Relaxed structures: C2/m CoGe(110) on Imm2 SrSi6N8(110)

3 cells of CoGe(110) on 3 of SrSi6N8(110), with [001] along [001]; the film is strained by +2.0% and −1.6% in the plane and +0.1% along its normal. The learned potential PET-MAD placed the film on the substrate, for up to three pairs of terminations. DFT then relaxed up to 6 Å on each side of the interface, with the rest of the substrate held and the rest of the film rigid, and the same atoms of each slab alone.

The interface (48 Co, 48 Ge, 96 N, 72 Si and 12 Sr atoms), relaxed in r2SCAN+rVV10:
276
Lattice="4.8067 0 0 -2.4033 18.2318 0 0 0 51.2" pbc="T T F"
N 0.608 4.016 6.588
N 3.012 10.094 6.588
N 0.608 16.171 6.588
Si 0.482 2.407 6.851
Si 2.886 8.485 6.851
Si 0.482 14.562 6.851
Si -0.137 4.965 7.71
Si 2.266 11.043 7.71
Si -0.137 17.12 7.71
N 3.074 4.891 8.025
N 0.67 10.968 8.025
N -1.733 17.046 8.025
N 0.266 1.736 8.356
N 2.669 7.814 8.356
N 0.265 13.891 8.356
Si -0.004 0.119 8.836
Si 2.399 6.196 8.836
Si -0.004 12.273 8.836
N 0.678 5.882 8.932
N 3.081 11.959 8.932
N 0.678 18.036 8.932
Sr 2.47 2.981 9.737
Sr 0.067 9.058 9.737
Sr 2.47 15.135 9.737
Si -0.052 5.607 10.517
N 3.066 6.016 10.453
Si 2.352 11.684 10.517
N 0.662 12.094 10.453
Si -0.051 17.762 10.517
N -1.741 18.171 10.453
N 0.263 4.015 10.952
N 2.666 10.093 10.952
N 0.263 16.17 10.952
N 3.057 0.735 11.588
N 0.654 6.812 11.588
N 3.057 12.89 11.588
Si 4.717 0.347 11.938
Si 2.314 6.424 11.938
Si -0.089 12.502 11.938
Si -0.054 3.345 12.447
Si 2.349 9.423 12.447
Si -0.054 15.5 12.447
N 0.646 1.758 12.613
N 3.05 7.835 12.613
N 0.646 13.912 12.613
N 3.05 3.194 12.796
N 0.646 9.271 12.796
N -1.757 15.348 12.796
Si 2.349 1.606 12.962
Si -0.054 7.684 12.962
Si 2.349 13.761 12.962
Si 2.312 4.617 13.466
Si -0.091 10.694 13.466
Si 2.312 16.771 13.466
N 0.65 4.217 13.805
N 3.054 10.294 13.805
N 0.65 16.371 13.805
N 2.671 0.921 14.454
N 0.268 6.998 14.454
N 2.671 13.076 14.454
Si -0.054 5.415 14.886
Si 2.349 11.493 14.886
Si -0.054 17.57 14.886
N 3.05 5.046 14.979
N 0.646 11.123 14.979
N -1.757 17.2 14.979
Sr 0 1.981 15.702
Sr 2.403 8.058 15.702
Sr 0 14.135 15.702
N 0.646 4.993 16.426
N 3.05 11.07 16.426
N 0.646 17.147 16.426
Si 2.349 4.623 16.518
Si -0.054 10.7 16.518
Si 2.349 16.778 16.518
N 2.671 3.04 16.951
N 0.268 9.117 16.951
N 2.671 15.194 16.951
N 3.054 5.822 17.6
N 0.65 11.899 17.6
N -1.753 17.976 17.6
Si -0.091 5.422 17.939
Si 2.312 11.499 17.939
Si -0.091 17.577 17.939
Si 2.349 2.355 18.442
Si -0.054 8.432 18.442
Si 2.349 14.509 18.442
N 3.05 0.767 18.609
N 0.646 6.845 18.609
N 3.05 12.922 18.609
N 0.646 2.204 18.792
N 3.05 8.281 18.792
N 0.646 14.358 18.792
Si -0.054 0.616 18.958
Si 2.349 6.693 18.958
Si -0.054 12.771 18.958
Si -0.092 3.626 19.462
Si 2.312 9.704 19.462
Si -0.092 15.781 19.462
N 3.054 3.227 19.801
N 0.65 9.304 19.801
N -1.753 15.381 19.801
N 2.671 6.008 20.45
N 0.268 12.085 20.45
N -2.136 18.163 20.45
Si 2.349 4.425 20.883
Si -0.054 10.502 20.883
Si 2.349 16.58 20.883
N 0.646 4.056 20.975
N 3.05 10.133 20.975
N 0.646 16.21 20.975
Sr 2.403 0.99 21.698
Sr 0 7.068 21.698
Sr 2.403 13.145 21.698
N 3.05 4.003 22.422
N 0.646 10.08 22.422
N -1.757 16.157 22.422
Si -0.054 3.633 22.514
Si 2.349 9.71 22.514
Si -0.054 15.787 22.514
N 0.268 2.05 22.947
N 2.671 8.127 22.947
N 0.268 14.204 22.947
N 0.65 4.831 23.596
N 3.054 10.909 23.596
N 0.65 16.986 23.596
Si 2.312 4.432 23.935
Si -0.091 10.509 23.935
Si 2.312 16.586 23.935
Si -0.054 1.365 24.439
Si 2.349 7.442 24.439
Si -0.054 13.519 24.439
N 3.05 5.854 24.605
N 0.646 11.932 24.605
N -1.757 18.009 24.605
N 3.05 1.213 24.788
N 0.646 7.29 24.788
N -1.757 13.368 24.788
Si -0.054 5.703 24.954
Si 2.349 11.78 24.954
Si -0.054 17.857 24.954
Si 2.275 14.776 25.407
Si 2.296 2.63 25.466
Si -0.02 8.719 25.511
N 0.614 14.422 25.746
N 0.625 2.266 25.797
N 3.125 8.291 25.83
N 2.752 11.104 26.437
N 0.23 5.047 26.477
N 0.212 17.192 26.464
Si -0.15 15.586 26.787
Si -0.091 3.446 26.879
Si 2.495 9.529 26.909
N -1.821 15.146 26.911
N 3.014 3.063 26.999
N 0.818 9.063 27.028
Sr 2.371 6.13 27.608
Sr -0.203 12.323 27.897
Sr 2.161 18.227 27.856
N 0.514 15.172 28.319
N 0.581 3.049 28.442
N 3.321 9.214 28.465
Si 2.223 14.898 28.473
Si 2.295 2.839 28.576
Si 0.222 8.886 28.644
N 2.323 13.326 29.035
N 2.601 1.342 29.227
N 0.588 7.372 29.26
N -1.907 16.183 29.349
N 3.025 4.135 29.518
Si -0.3 16.039 29.514
N 1.01 10.153 29.621
Si -0.171 3.667 29.865
Si 2.69 9.927 29.903
N 0.593 17.249 30.226
N -1.305 11.407 30.304
N 0.664 4.968 30.491
Si 2.44 12.794 30.626
Si 2.732 0.601 30.699
Si 0.878 6.652 30.719
Ge 0.308 10.98 31.209
Ge 2.337 4.618 31.305
Ge 0.78 15.924 31.638
Ge 4.29 2.525 32.003
Ge 3.19 8.72 31.98
Ge -1.723 14.843 31.96
Co 2.236 6.59 32.558
Co 1.328 12.395 32.727
Co 3.076 0.555 32.851
Ge 0.712 0.196 33.062
Ge -0.221 6.283 33.104
Co 3.31 4.194 33.342
Ge -1.127 12.285 33.291
Co 0.042 10.207 33.369
Co -0.524 16.346 33.528
Co 1.918 16.464 33.48
Co 0.964 4.299 33.555
Co 2.439 10.25 33.571
Ge 1.266 8.322 34.22
Ge 0.6 14.347 34.212
Co -0.196 2.164 34.258
Ge 2.166 2.297 34.263
Co 3.665 8.129 34.264
Co -1.863 14.27 34.266
Ge 2.227 5.622 34.968
Ge 1.273 11.595 35.017
Ge 0.64 17.692 35.015
Ge -0.292 4.125 35.477
Ge -1.094 10.13 35.503
Ge -1.817 16.236 35.529
Co 3.024 1.43 36.336
Ge 0.592 1.32 36.429
Ge -0.236 7.396 36.443
Co 2.18 7.509 36.368
Ge -1.033 13.463 36.428
Co 1.389 13.577 36.363
Co 0.958 5.374 37.035
Co 3.361 5.374 37.036
Co 0.157 11.452 37.035
Co 2.56 11.451 37.036
Co -0.644 17.529 37.035
Co 1.759 17.529 37.036
Co -0.281 3.239 37.721
Ge 2.144 3.357 37.681
Co -1.082 9.316 37.721
Ge 1.343 9.435 37.681
Co -1.883 15.393 37.721
Ge 0.542 15.512 37.681
Ge 2.996 0.636 38.554
Ge 2.195 6.713 38.554
Ge 1.394 12.79 38.554
Ge -0.25 5.197 39.042
Ge -1.051 11.274 39.042
Ge -1.853 17.351 39.042
Ge 0.601 2.471 39.91
Co 3.027 2.594 39.875
Ge -0.201 8.549 39.91
Co 2.226 8.671 39.875
Ge -1.002 14.626 39.91
Co 1.425 14.748 39.875
Co 4.181 0.443 40.541
Co 1.791 0.453 40.529
Co 0.99 6.53 40.529
Co 3.379 6.52 40.541
Co 0.189 12.607 40.529
Co 2.578 12.597 40.541
Co -0.24 4.386 41.242
Ge 2.17 4.501 41.243
Co -1.042 10.463 41.242
Ge 1.369 10.578 41.243
Co -1.843 16.54 41.242
Ge 0.568 16.655 41.243
Ge 3.032 1.801 42.077
Ge 2.231 7.878 42.077
Ge 1.429 13.956 42.077
Ge 0.582 0.357 42.504
Ge -0.219 6.434 42.504
Ge -1.02 12.512 42.504
Co 3.02 3.776 43.434
Co 2.219 9.853 43.434
Co 1.418 15.93 43.434
Ge 0.623 3.57 43.581
Ge -0.178 9.647 43.581
Ge -0.979 15.724 43.581
Co 1.818 1.587 44.017
Co 4.196 1.613 44.045
Co 1.017 7.664 44.017
Co 3.395 7.69 44.045
Co 0.216 13.742 44.017
Co 2.594 13.768 44.045
Co -0.249 5.534 44.542
Co -1.051 11.611 44.542
Co -1.852 17.688 44.542
Ge 2.177 5.718 44.651
Ge 1.376 11.795 44.651
Ge 0.575 17.872 44.651

The strained slab of C2/m CoGe(110) alone (48 Co and 48 Ge atoms), relaxed in r2SCAN+rVV10:
96
Lattice="4.8067 0 0 -2.4033 18.2318 0 0 0 26.88" pbc="T T F"
Ge 2.107 4.576 6.823
Ge 1.306 10.654 6.823
Ge 0.504 16.731 6.823
Ge 3.799 2.494 7.383
Ge 2.998 8.571 7.383
Ge 2.197 14.648 7.383
Co 3.081 0.385 8.24
Co 2.28 6.463 8.24
Co 1.478 12.54 8.24
Ge 0.669 0.229 8.429
Ge -0.133 6.306 8.429
Ge -0.934 12.384 8.429
Co 0.994 4.236 8.839
Co 3.444 4.288 8.826
Co 0.193 10.313 8.839
Co 2.643 10.366 8.826
Co -0.608 16.39 8.839
Co 1.842 16.443 8.826
Co -0.228 2.152 9.628
Ge 2.161 2.283 9.608
Co -1.029 8.229 9.628
Ge 1.36 8.36 9.608
Co -1.83 14.306 9.628
Ge 0.559 14.437 9.608
Ge 2.2 5.519 10.399
Ge 1.399 11.596 10.399
Ge 0.598 17.674 10.399
Ge -0.236 4.084 10.895
Ge -1.038 10.162 10.895
Ge -1.839 16.239 10.895
Co 3.017 1.423 11.721
Co 2.216 7.5 11.721
Co 1.415 13.578 11.721
Ge 0.591 1.307 11.812
Ge -0.21 7.384 11.812
Ge -1.011 13.461 11.812
Co 0.982 5.367 12.418
Co 3.385 5.367 12.419
Co 0.181 11.445 12.418
Co 2.584 11.444 12.419
Co -0.621 17.522 12.418
Co 1.783 17.521 12.419
Co -0.257 3.232 13.104
Ge 2.168 3.35 13.064
Co -1.059 9.309 13.104
Ge 1.367 9.428 13.064
Co -1.86 15.386 13.104
Ge 0.566 15.505 13.064
Ge 3.02 0.629 13.937
Ge 2.219 6.706 13.937
Ge 1.418 12.784 13.937
Ge -0.227 5.19 14.425
Ge -1.028 11.267 14.425
Ge -1.829 17.344 14.425
Ge 0.624 2.464 15.293
Co 3.051 2.587 15.258
Ge -0.177 8.542 15.293
Co 2.25 8.664 15.258
Ge -0.978 14.619 15.293
Co 1.448 14.741 15.258
Co 1.814 0.446 15.913
Co 4.204 0.436 15.925
Co 1.013 6.523 15.913
Co 3.403 6.513 15.925
Co 0.212 12.6 15.913
Co 2.602 12.59 15.925
Co -0.217 4.379 16.625
Ge 2.194 4.494 16.627
Co -1.018 10.456 16.625
Ge 1.393 10.571 16.627
Co -1.819 16.533 16.625
Ge 0.592 16.648 16.627
Ge 3.055 1.794 17.461
Ge 2.254 7.871 17.461
Ge 1.453 13.949 17.461
Ge 0.606 0.35 17.887
Ge -0.195 6.428 17.887
Ge -0.996 12.505 17.887
Co 3.044 3.769 18.817
Co 2.243 9.846 18.817
Co 1.442 15.923 18.817
Ge 0.647 3.563 18.964
Ge -0.154 9.64 18.964
Ge -0.955 15.717 18.964
Co 1.842 1.58 19.401
Co 4.22 1.606 19.428
Co 1.041 7.657 19.401
Co 3.418 7.683 19.428
Co 0.24 13.735 19.401
Co 2.617 13.761 19.428
Co -0.226 5.527 19.925
Co -1.027 11.604 19.925
Co -1.828 17.681 19.925
Ge 2.201 5.711 20.034
Ge 1.4 11.788 20.034
Ge 0.599 17.865 20.034
